Relaxed structures from a DFT study of interstitial Ge at the 90° Shockley partial in Ge (Fd-3m)

They can include metastable forms and reference structures, such as a clean host or a free molecule. Learned potentials proposed many of the starting structures, and made any amorphous part.

The defect in the dipole's cell (Ge577, charge -1, net moment 1 μB), relaxed in r2SCAN:
577
Lattice="19.6782 -19.7375 0.0104 21.9969 19.7375 -0.0297 0 0 16.0607" pbc="T T T"
Ge 20.516 -16.856 0.014
Ge 22.795 -16.022 0.011
Ge 22.698 -13.567 0.006
Ge 18.073 -12.726 0.007
Ge 24.974 -12.707 0.002
Ge 11.017 -10.291 0.008
Ge 18.029 -10.259 0.005
Ge 24.935 -10.27 -0.002
Ge 20.347 -9.446 0.003
Ge 20.368 -6.984 0.005
Ge 29.539 -6.28 -0.007
Ge 15.73 -6.151 -0.001
Ge 22.688 -6.164 0.001
Ge 8.611 -6.147 0.005
Ge 29.581 -3.873 -0.002
Ge 15.826 -3.683 0.001
Ge 22.785 -3.703 0.003
Ge 36.29 -3.736 -0.011
Ge 3.831 -2.881 0.019
Ge 18.197 -2.872 0.003
Ge 25.103 -2.868 -0.005
Ge 31.809 -2.921 -0.002
Ge 18.506 -0.419 0.008
Ge 25.532 -0.427 0.009
Ge 1.148 0.417 0.04
Ge 20.84 0.419 -0.003
Ge 28.285 2.75 0.005
Ge 7.679 2.916 -0.007
Ge 21.156 2.871 0.004
Ge 35.559 2.872 -0.018
Ge 14.358 3.023 0.015
Ge 30.718 3.524 0.022
Ge 23.511 3.693 0.009
Ge 37.862 3.726 -0.021
Ge 16.658 3.776 0.003
Ge 30.693 6.04 0.002
Ge 16.72 6.213 -0.001
Ge 23.619 6.155 0
Ge 33.027 6.946 -0.017
Ge 19.027 7.014 -0.004
Ge 25.968 6.954 0.006
Ge 25.99 9.427 -0.004
Ge 19.046 9.462 -0.006
Ge 28.323 10.248 0.003
Ge 14.46 10.252 -0.015
Ge 21.351 10.286 -0.01
Ge 14.429 12.679 -0.015
Ge 21.313 12.744 -0.013
Ge 28.291 12.729 -0.01
Ge 16.699 13.551 -0.017
Ge 23.62 13.563 -0.014
Ge 23.524 16.023 -0.014
Ge 18.879 16.853 -0.021
Ge 3.509 -0.415 0.086
Ge 7.952 0.447 0.071
Ge 13.911 0.647 0.275
Ge 11.598 0.654 1.307
Ge 32.587 0.373 1.798
Ge 11.044 3.007 1.841
Ge 12.195 -6.081 1.94
Ge 12.228 -3.576 1.873
Ge 8.721 7.068 1.933
Ge 17.063 -16.84 2.02
Ge 19.355 -16.012 2.022
Ge 19.244 -13.555 2.016
Ge 26.13 -13.528 1.996
Ge 14.573 -12.726 2.016
Ge 21.542 -12.737 2.012
Ge 21.495 -10.284 2.009
Ge 14.535 -10.25 2.007
Ge 28.376 -10.249 1.975
Ge 23.793 -9.461 2.009
Ge 30.691 -9.492 1.996
Ge 9.844 -9.44 2.018
Ge 16.865 -9.432 2.017
Ge 30.674 -7.075 1.998
Ge 16.882 -6.961 2.02
Ge 23.801 -7.018 2.009
Ge 9.843 -6.93 2.007
Ge 32.963 -6.259 1.995
Ge 19.222 -6.156 2.016
Ge 26.102 -6.222 1.995
Ge 26.143 -3.787 1.994
Ge 32.909 -3.839 1.968
Ge 5.035 -3.694 2.031
Ge 19.32 -3.692 2.023
Ge 28.444 -3.074 1.998
Ge 21.665 -2.873 2.014
Ge 35.14 -2.914 1.995
Ge 7.355 -2.829 2.042
Ge 14.67 -2.813 1.986
Ge 21.923 -0.416 2.01
Ge 34.886 -0.449 1.963
Ge 17.477 0.429 2.038
Ge 24.281 0.397 1.961
Ge 39.38 0.432 1.994
Ge 24.668 2.844 2.003
Ge 32.03 2.772 2.021
Ge 4.273 2.885 2.014
Ge 17.718 2.886 2.012
Ge 27.085 3.609 2
Ge 20.041 3.709 2.01
Ge 34.334 3.693 1.995
Ge 6.517 3.768 1.978
Ge 13.274 3.903 1.994
Ge 27.15 6.096 1.998
Ge 20.149 6.167 2.003
Ge 34.25 6.162 1.992
Ge 13.302 6.309 2.003
Ge 29.519 6.888 2.016
Ge 22.472 6.992 2.003
Ge 15.607 7.053 2.005
Ge 29.519 9.402 2.001
Ge 15.604 9.484 2.005
Ge 22.502 9.455 1.998
Ge 17.9 10.294 1.995
Ge 24.827 10.271 1.998
Ge 17.856 12.738 1.989
Ge 24.797 12.74 1.996
Ge 20.145 13.568 1.991
Ge 27.117 13.573 1.997
Ge 20.045 16.021 1.984
Ge 22.329 16.85 1.988
Ge 22.025 19.315 2.001
Ge 28.925 -0.697 2.104
Ge 15.167 -0.382 2.081
Ge 4.68 0.434 2.092
Ge 7.092 -0.357 2.198
Ge 31.12 -0.701 3.331
Ge 11.738 -0.355 3.608
Ge 31.757 -3.005 3.937
Ge 11.126 -2.764 3.908
Ge 9.892 3.859 3.862
Ge 9.879 6.282 3.917
Ge 20.524 -16.85 4.033
Ge 22.801 -16.011 4.031
Ge 22.697 -13.561 4.022
Ge 15.764 -13.549 4.024
Ge 18.077 -12.73 4.026
Ge 24.983 -12.732 4.015
Ge 11.013 -10.297 4.023
Ge 18.033 -10.266 4.021
Ge 24.936 -10.29 4.013
Ge 20.35 -9.453 4.019
Ge 27.227 -9.472 3.993
Ge 13.342 -9.42 4.006
Ge 20.369 -6.993 4.02
Ge 27.216 -7.048 4.005
Ge 13.349 -6.918 3.984
Ge 29.527 -6.319 4.016
Ge 22.685 -6.172 4.018
Ge 8.682 -6.061 4.026
Ge 15.71 -6.124 4.026
Ge 29.528 -3.918 4.003
Ge 22.78 -3.716 4.022
Ge 36.309 -3.737 3.99
Ge 15.778 -3.644 4.035
Ge 8.668 -3.538 4.021
Ge 3.8 -2.89 4.028
Ge 18.168 -2.859 4.031
Ge 25.099 -2.906 4.014
Ge 3.482 -0.424 4.037
Ge 25.305 -0.449 3.986
Ge 38.292 -0.41 4.009
Ge 27.632 0.299 3.952
Ge 1.155 0.424 4.018
Ge 20.829 0.42 4.043
Ge 35.953 0.436 3.963
Ge 28.21 2.726 4.021
Ge 14.296 2.911 3.977
Ge 21.162 2.872 4.015
Ge 35.562 2.891 4.003
Ge 7.629 3.017 4.013
Ge 16.607 3.719 4.013
Ge 23.517 3.694 4.002
Ge 37.87 3.725 4.003
Ge 30.693 5.988 4.018
Ge 16.7 6.174 4.007
Ge 23.629 6.161 4.004
Ge 33.019 6.937 4
Ge 19.011 6.991 4.006
Ge 25.98 6.963 3.994
Ge 12.167 7.077 4.008
Ge 19.035 9.445 3.998
Ge 26.009 9.445 3.998
Ge 12.156 9.495 4.01
Ge 14.455 10.292 4.012
Ge 21.341 10.273 4.003
Ge 28.349 10.278 3.998
Ge 14.421 12.728 4.012
Ge 21.303 12.731 3.997
Ge 28.34 12.779 3.996
Ge 16.706 13.554 3.994
Ge 23.608 13.551 3.999
Ge 23.502 16.011 3.995
Ge 18.893 16.859 3.993
Ge 18.468 -0.405 4.092
Ge 14.03 0.449 4.062
Ge 30.71 3.419 4.068
Ge 8.058 0.628 4.3
Ge 10.364 0.644 5.344
Ge 30.727 0.174 5.502
Ge 10.929 2.985 5.869
Ge 17.055 -16.849 6.048
Ge 19.35 -16.019 6.045
Ge 19.242 -13.56 6.038
Ge 26.131 -13.51 6.036
Ge 14.575 -12.719 6.028
Ge 21.543 -12.738 6.034
Ge 21.495 -10.283 6.031
Ge 28.388 -10.253 5.995
Ge 14.537 -10.247 6.014
Ge 23.796 -9.46 6.022
Ge 30.691 -9.457 6.027
Ge 9.839 -9.448 6.03
Ge 16.867 -9.435 6.026
Ge 16.886 -6.969 6.023
Ge 23.802 -7.015 6.027
Ge 30.677 -7.036 6.033
Ge 9.84 -6.942 6.031
Ge 19.224 -6.163 6.025
Ge 26.105 -6.213 6.018
Ge 32.944 -6.165 6.013
Ge 12.187 -6.09 6.008
Ge 26.165 -3.779 6.031
Ge 5.016 -3.717 6.023
Ge 19.323 -3.702 6.026
Ge 32.9 -3.707 6.01
Ge 12.214 -3.587 5.984
Ge 28.48 -3.051 6.024
Ge 21.665 -2.876 6.027
Ge 35.177 -2.921 5.999
Ge 7.316 -2.826 6.016
Ge 28.543 -0.624 6.017
Ge 34.936 -0.466 5.971
Ge 21.943 -0.421 6.034
Ge 24.269 0.413 6.015
Ge 39.427 0.429 6.003
Ge 4.281 2.898 6.028
Ge 17.703 2.88 6.026
Ge 24.639 2.861 6.015
Ge 27.03 3.648 5.993
Ge 13.239 3.747 5.994
Ge 20.037 3.702 6.02
Ge 34.352 3.708 6.024
Ge 6.529 3.793 6.041
Ge 27.131 6.124 6.003
Ge 13.274 6.192 5.998
Ge 20.146 6.164 6.015
Ge 34.254 6.174 6.008
Ge 29.497 6.913 5.994
Ge 15.576 7.007 6.01
Ge 22.474 6.982 6.012
Ge 8.739 7.052 5.952
Ge 22.501 9.445 6.008
Ge 29.509 9.415 6.002
Ge 15.589 9.452 6.009
Ge 17.893 10.265 6.003
Ge 24.826 10.256 6.006
Ge 17.86 12.711 5.991
Ge 24.79 12.725 6.003
Ge 20.147 13.558 6.004
Ge 27.109 13.553 6.002
Ge 20.054 16.014 5.998
Ge 22.34 16.849 6.007
Ge 22.088 19.322 6.016
Ge 14.623 -2.812 6.068
Ge 6.81 -0.386 6.125
Ge 4.509 0.43 6.068
Ge 17.302 0.436 6.103
Ge 14.881 -0.343 6.205
Ge 32.025 2.812 6.158
Ge 32.758 0.458 6.675
Ge 10.229 -0.389 7.62
Ge 10.845 -2.802 7.915
Ge 9.895 3.844 7.908
Ge 22.806 -16.014 8.046
Ge 15.745 -13.563 8.042
Ge 22.709 -13.556 8.04
Ge 18.062 -12.735 8.044
Ge 24.986 -12.69 8.036
Ge 11.006 -10.3 8.042
Ge 18.022 -10.268 8.039
Ge 24.952 -10.248 8.032
Ge 13.343 -9.453 8.022
Ge 20.342 -9.45 8.037
Ge 27.253 -9.429 8.004
Ge 13.371 -6.964 8
Ge 20.361 -6.989 8.039
Ge 27.266 -6.989 8.022
Ge 15.724 -6.156 8.032
Ge 22.681 -6.168 8.036
Ge 29.577 -6.191 8.038
Ge 8.609 -6.147 8.034
Ge 36.32 -3.792 7.994
Ge 8.524 -3.67 8.025
Ge 15.822 -3.686 8.034
Ge 22.773 -3.709 8.041
Ge 3.831 -2.885 8.049
Ge 18.192 -2.876 8.036
Ge 25.096 -2.888 8.035
Ge 18.507 -0.422 8.044
Ge 25.319 -0.429 8.042
Ge 38.351 -0.43 8.007
Ge 20.841 0.419 8.035
Ge 27.647 0.38 8.024
Ge 36.034 0.364 7.979
Ge 28.159 2.813 8.009
Ge 35.538 2.814 8.032
Ge 7.681 2.917 8.023
Ge 21.154 2.872 8.032
Ge 14.362 3.02 8.043
Ge 23.508 3.693 8.03
Ge 37.84 3.707 8.03
Ge 16.662 3.776 8.029
Ge 30.644 6.084 8.021
Ge 16.723 6.215 8.021
Ge 23.62 6.156 8.024
Ge 9.871 6.266 7.96
Ge 33.001 6.931 8.013
Ge 12.171 7.04 8
Ge 19.031 7.015 8.022
Ge 25.969 6.951 8.02
Ge 25.989 9.425 8.018
Ge 12.161 9.46 8.003
Ge 19.046 9.465 8.017
Ge 28.324 10.239 8.016
Ge 14.451 10.286 8.007
Ge 21.354 10.281 8.017
Ge 14.415 12.727 8.007
Ge 21.314 12.738 8.013
Ge 28.291 12.722 8.012
Ge 16.715 13.514 7.997
Ge 23.622 13.556 8.015
Ge 23.523 16.017 8.015
Ge 18.895 16.839 8.003
Ge 20.53 -16.853 8.052
Ge 29.619 -3.744 8.065
Ge 31.923 -2.933 8.122
Ge 3.525 -0.417 8.122
Ge 1.175 0.42 8.083
Ge 7.952 0.447 8.102
Ge 30.592 3.585 8.05
Ge 13.917 0.645 8.304
Ge 32.552 -0.642 8.828
Ge 11.601 0.653 9.334
Ge 12.226 -3.575 9.904
Ge 34.836 -0.636 9.861
Ge 11.047 3.005 9.869
Ge 19.247 -13.555 10.047
Ge 26.133 -13.528 10.027
Ge 14.509 -12.797 10.045
Ge 21.547 -12.73 10.043
Ge 14.501 -10.299 10.037
Ge 21.505 -10.273 10.04
Ge 28.378 -10.249 10.007
Ge 16.838 -9.463 10.048
Ge 30.691 -9.497 10.02
Ge 9.838 -9.436 10.049
Ge 23.806 -9.438 10.04
Ge 30.68 -7.08 10.026
Ge 23.825 -6.988 10.04
Ge 9.84 -6.928 10.038
Ge 19.208 -6.169 10.049
Ge 26.133 -6.171 10.029
Ge 12.192 -6.08 9.971
Ge 26.209 -3.719 10.038
Ge 35.233 -3.036 10.035
Ge 14.668 -2.812 10.018
Ge 28.709 -0.459 10.02
Ge 39.395 0.42 10.028
Ge 4.28 2.884 10.046
Ge 17.723 2.887 10.041
Ge 24.642 2.861 10.044
Ge 34.175 3.518 10.021
Ge 20.048 3.711 10.045
Ge 6.521 3.768 10.009
Ge 13.277 3.899 10.022
Ge 34.164 6.045 10.017
Ge 27.128 6.126 10.038
Ge 20.152 6.17 10.034
Ge 13.306 6.303 10.029
Ge 29.491 6.925 10.049
Ge 22.478 6.988 10.035
Ge 8.723 7.068 9.963
Ge 15.609 7.054 10.024
Ge 29.507 9.424 10.033
Ge 15.605 9.486 10.019
Ge 22.503 9.451 10.03
Ge 17.904 10.288 10.026
Ge 24.83 10.263 10.029
Ge 17.859 12.73 10.023
Ge 24.797 12.733 10.027
Ge 20.149 13.557 10.021
Ge 27.119 13.564 10.025
Ge 20.047 16.008 10.016
Ge 22.33 16.843 10.019
Ge 22.037 19.309 10.034
Ge 17.067 -16.853 10.051
Ge 19.358 -16.013 10.055
Ge 16.866 -6.983 10.052
Ge 32.972 -6.295 10.075
Ge 32.965 -3.882 10.098
Ge 5.034 -3.701 10.061
Ge 19.308 -3.701 10.056
Ge 21.653 -2.876 10.051
Ge 28.521 -2.922 10.066
Ge 7.353 -2.831 10.072
Ge 15.17 -0.381 10.114
Ge 21.902 -0.417 10.068
Ge 4.686 0.432 10.129
Ge 17.483 0.429 10.073
Ge 24.247 0.415 10.062
Ge 31.692 2.778 10.109
Ge 27.04 3.648 10.051
Ge 7.095 -0.359 10.231
Ge 30.998 0.389 10.314
Ge 11.737 -0.354 11.636
Ge 11.124 -2.763 11.938
Ge 35.834 0.356 11.927
Ge 9.893 3.853 11.89
Ge 9.879 6.274 11.945
Ge 15.74 -13.58 12.045
Ge 18.058 -12.746 12.05
Ge 24.985 -12.729 12.043
Ge 11.008 -10.303 12.05
Ge 18.025 -10.28 12.048
Ge 24.94 -10.285 12.041
Ge 20.344 -9.457 12.047
Ge 27.231 -9.464 12.021
Ge 13.334 -9.426 12.035
Ge 20.37 -6.995 12.047
Ge 27.226 -7.037 12.034
Ge 13.346 -6.922 12.013
Ge 29.535 -6.305 12.025
Ge 22.689 -6.164 12.046
Ge 29.56 -3.899 12.043
Ge 22.788 -3.706 12.049
Ge 25.11 -2.881 12.046
Ge 38.224 -0.431 11.988
Ge 35.508 2.825 12.004
Ge 14.297 2.913 12.008
Ge 7.63 3.012 12.043
Ge 16.608 3.72 12.04
Ge 37.827 3.689 12.012
Ge 16.702 6.175 12.031
Ge 23.628 6.163 12.047
Ge 33.004 6.926 12.032
Ge 19.012 6.994 12.04
Ge 12.167 7.066 12.033
Ge 19.034 9.448 12.036
Ge 26.006 9.447 12.041
Ge 12.157 9.481 12.033
Ge 14.467 10.249 12.044
Ge 21.342 10.271 12.036
Ge 28.345 10.282 12.041
Ge 21.302 12.729 12.032
Ge 28.338 12.781 12.033
Ge 16.716 13.524 12.046
Ge 23.608 13.547 12.031
Ge 23.5 16.006 12.028
Ge 18.9 16.848 12.028
Ge 20.529 -16.853 12.06
Ge 22.805 -16.011 12.06
Ge 22.7 -13.56 12.05
Ge 8.68 -6.059 12.057
Ge 15.705 -6.127 12.056
Ge 36.332 -3.776 12.074
Ge 15.775 -3.646 12.065
Ge 8.666 -3.537 12.051
Ge 31.801 -3.01 12.088
Ge 3.799 -2.895 12.058
Ge 18.164 -2.859 12.064
Ge 3.479 -0.428 12.071
Ge 18.468 -0.403 12.134
Ge 25.358 -0.425 12.063
Ge 27.701 0.345 12.085
Ge 1.151 0.42 12.054
Ge 20.831 0.422 12.102
Ge 14.029 0.451 12.092
Ge 28.171 2.791 12.081
Ge 21.164 2.874 12.057
Ge 30.604 3.595 12.145
Ge 23.521 3.696 12.062
Ge 30.647 6.088 12.086
Ge 25.979 6.965 12.052
Ge 14.443 12.669 12.062
Ge 8.059 0.625 12.333
Ge 31.247 -0.647 12.503
Ge 10.364 0.642 13.376
Ge 29.043 -0.662 13.893
Ge 10.929 2.983 13.9
Ge 14.533 -10.255 14.039
Ge 28.383 -10.267 14.02
Ge 23.797 -9.456 14.048
Ge 30.686 -9.478 14.044
Ge 30.67 -7.065 14.047
Ge 26.113 -6.195 14.042
Ge 12.187 -6.088 14.036
Ge 12.213 -3.586 14.013
Ge 28.492 -3.037 14.046
Ge 35.135 -2.925 14.044
Ge 7.315 -2.826 14.047
Ge 34.899 -0.46 14.011
Ge 39.358 0.416 14.01
Ge 13.237 3.747 14.025
Ge 34.329 3.683 14.032
Ge 13.272 6.192 14.029
Ge 20.144 6.166 14.05
Ge 34.247 6.154 14.033
Ge 8.735 7.041 13.979
Ge 15.58 6.991 14.043
Ge 15.598 9.427 14.046
Ge 22.499 9.448 14.045
Ge 17.893 10.265 14.047
Ge 24.824 10.259 14.046
Ge 24.789 12.727 14.038
Ge 20.146 13.562 14.04
Ge 27.107 13.554 14.038
Ge 20.054 16.02 14.041
Ge 22.338 16.851 14.04
Ge 22.044 19.319 14.034
Ge 17.042 -16.855 14.055
Ge 19.341 -16.024 14.061
Ge 19.238 -13.563 14.06
Ge 26.128 -13.517 14.064
Ge 14.568 -12.731 14.05
Ge 21.539 -12.74 14.058
Ge 21.496 -10.282 14.056
Ge 9.841 -9.445 14.061
Ge 16.864 -9.44 14.052
Ge 16.887 -6.972 14.05
Ge 23.811 -7.007 14.052
Ge 9.841 -6.94 14.059
Ge 32.96 -6.255 14.061
Ge 19.226 -6.162 14.053
Ge 26.177 -3.753 14.055
Ge 32.901 -3.834 14.086
Ge 5.015 -3.716 14.056
Ge 19.328 -3.701 14.054
Ge 21.671 -2.872 14.056
Ge 14.622 -2.81 14.099
Ge 21.982 -0.42 14.081
Ge 4.507 0.427 14.099
Ge 17.293 0.44 14.135
Ge 24.329 0.4 14.101
Ge 32.62 0.382 14.146
Ge 32.018 2.791 14.071
Ge 4.279 2.895 14.057
Ge 17.7 2.884 14.058
Ge 24.658 2.854 14.074
Ge 27.052 3.637 14.097
Ge 20.035 3.704 14.057
Ge 6.527 3.788 14.07
Ge 27.133 6.118 14.068
Ge 29.488 6.939 14.084
Ge 22.472 6.985 14.051
Ge 29.506 9.432 14.057
Ge 17.86 12.713 14.05
Ge 6.808 -0.388 14.158
Ge 14.875 -0.341 14.236
Ge 10.229 -0.389 15.652
Ge 10.847 -2.802 15.946
Ge 9.894 3.843 15.939
Ge 27.232 -9.462 16.028
Ge 13.353 -9.444 16.049
Ge 13.377 -6.958 16.026
Ge 27.232 -7.035 16.044
Ge 31.318 -0.492 15.977
Ge 38.299 -0.416 16.042
Ge 28.037 0.257 16.021
Ge 35.976 0.413 16.018
Ge 9.869 6.264 15.99
Ge 12.166 7.041 16.031
Ge 12.157 9.462 16.034
Ge 15.759 -13.545 16.065
Ge 8.525 -3.67 16.056
